Relaxed structures from a DFT study of the aqueous cleavage of the Ga-P bond of GaCl2(H2O)-PH2 (a cluster model of GaP) by OH⁻; 3 further explicit waters, hydrolysis

They can include metastable forms and fragments. Learned potentials proposed many of the starting structures.

The reactants' complex (2 Cl, 1 Ga, 11 H, 5 O and 1 P atoms, charge -1, singlet), relaxed in B3LYP-D4 in a continuum of water:
20
pbc="F F F"
O 0.148 1.345 -0.977
Ga 1.091 1.417 0.649
Cl 2.974 2.605 0.244
Cl -0.155 2.739 2.03
P 1.552 -0.735 1.441
O -0.443 -2.558 -1.141
O -2.525 0.347 2.014
O 1.124 -0.71 -2.439
O -2.029 -0.285 -0.626
H 2.066 -0.779 -2.224
H 0.03 2.21 -1.397
H 2.036 -0.279 2.698
H 0.23 -0.964 1.912
H 0.198 -1.964 -1.607
H -2.363 0.07 1.079
H -1.874 1.055 2.159
H 0.015 -2.827 -0.33
H 0.809 0.096 -1.95
H -1.578 -1.15 -0.743
H -1.305 0.369 -0.79

The products' complex (2 Cl, 1 Ga, 11 H, 5 O and 1 P atoms, charge -1, singlet), relaxed in B3LYP-D4 in a continuum of water:
20
pbc="F F F"
O 2.136 -1.364 -1.023
Ga 0.761 -1.517 0.206
Cl 0.634 -3.595 1.014
Cl 1.114 -0.153 1.962
P -2.73 -0.5 2.114
O 2.347 1.03 -2.247
O -0.391 2.56 0.619
O -0.776 -1.05 -0.703
O -0.398 1.384 -1.887
H -0.586 0.489 -1.507
H 0.562 1.342 -2.101
H -4.071 -0.518 2.579
H -2.404 0.754 2.691
H 2.324 0.135 -1.813
H 0.021 1.841 1.128
H -2.209 -1.276 3.181
H -1.519 -0.949 -0.08
H -0.412 2.204 -0.303
H 2.981 -1.678 -0.667
H 2.615 0.86 -3.162

An intermediate (2 Cl, 1 Ga, 11 H, 5 O and 1 P atoms, charge -1, singlet), relaxed in B3LYP-D4 in a continuum of water:
20
pbc="F F F"
O -1.163 1.06 -0.045
Ga -0.324 -0.331 0.874
Cl -1.399 -1.951 -0.845
Cl 0.517 1.062 2.572
P -1.638 -1.488 2.57
O 0.416 -0.556 -3.171
O 2.31 0.679 -1.489
O 1.329 -1.064 0.418
O 0.626 2.841 -0.97
H -1.638 0.684 -0.802
H 0.893 3.399 -0.224
H -2.438 -2.584 2.208
H -2.541 -0.642 3.237
H 1.111 -0.106 -2.636
H 1.811 1.507 -1.303
H -0.865 -1.995 3.629
H 1.168 -1.822 -0.165
H 2.043 0.071 -0.756
H -0.065 2.226 -0.599
H -0.152 -0.99 -2.503
